Relaxed point defects in TlYO3 (Ibca)

Each is one defect in a periodic cell, named by the atoms that it adds and removes. Nearby atoms may have rearranged, and its site needn't be the most stable one. Unless it was free, the lattice is the bulk crystal's, which may come from another functional.

One O vacancy (O47Tl16Y16), relaxed in HSE06:
79
Lattice="0 0 -10.5178 0 10.5902 -10.5178 10.6304 0 -10.5178" pbc="T T T"
Tl 10.26 10.547 -28.907
O 9.396 8.896 -27.562
Y 7.959 10.241 -26.3
Y 10.595 7.931 -25.927
O 8.961 6.573 -25.188
O 6.492 8.93 -25.03
O 9.378 9.477 -24.73
Tl 10.228 5.309 -23.701
Tl 7.956 7.929 -23.67
Tl 5.675 10.566 -23.687
O 6.541 6.424 -22.593
O 4.071 9.523 -22.587
O 9.431 6.958 -22.303
O 9.063 4.045 -22.232
O 6.952 9.318 -22.183
Y 5.331 7.984 -21.363
Y 7.965 5.624 -21.019
Y 2.678 10.304 -21.012
Y 10.626 7.948 -20.687
O 7.096 3.848 -20.074
O 9.05 9.31 -19.903
O 9.499 1.64 -19.771
O 6.573 6.996 -19.827
O 4.139 9.034 -19.772
O 9.411 6.4 -19.49
O 1.275 9.466 -19.435
Tl 5.33 5.196 -18.562
Tl 8.006 2.635 -18.427
Tl 7.941 7.883 -18.392
Tl 2.625 7.99 -18.363
O 9.441 4.161 -17.364
O 3.88 6.544 -17.267
O 6.559 9.442 -17.322
O 6.601 3.495 -17.014
O 6.821 6.508 -16.954
O 1.1 6.887 -17.001
O 9.041 1.238 -16.914
O 3.71 9.361 -16.898
Y 10.617 2.627 -16.119
Y 5.294 7.906 -16.141
Y 7.928 4.951 -15.866
Y 2.603 5.631 -15.722
Y 5.34 2.644 -15.42
O 6.935 1.266 -14.638
O 9.419 3.652 -14.555
O 1.636 9.279 -14.639
O 3.678 4.001 -14.54
O 4.118 6.904 -14.489
O 4.075 1.14 -14.182
O 6.555 4.179 -14.225
O 1.209 6.436 -14.165
Tl 7.995 2.659 -13.179
Tl 2.68 2.644 -13.115
Tl 4.993 5.317 -13.133
Tl 2.668 7.99 -13.142
O 9.422 1.156 -12.078
O 1.248 4.21 -12.108
O 6.542 1.618 -11.817
O 1.186 9.037 -11.754
O 1.673 1.359 -11.633
O 4.174 3.776 -11.591
O 3.661 6.672 -11.64
Y 0.012 2.673 -10.868
Y 2.576 5.048 -10.646
Y 8.026 0.304 -10.527
Y 5.461 2.586 -10.235
O 3.708 1.427 -9.374
O 1.632 6.593 -9.378
O 1.344 3.691 -9.269
O 6.575 1.032 -8.991
Tl 5 0.002 -7.859
Tl 0.363 5.31 -7.88
Tl 2.578 2.535 -7.841
O 1.236 1.072 -6.803
O 4.119 1.644 -6.505
O 1.673 3.956 -6.375
Y 2.666 0.33 -5.219
O 1.167 1.611 -3.98
Tl 0.338 0.005 -2.633
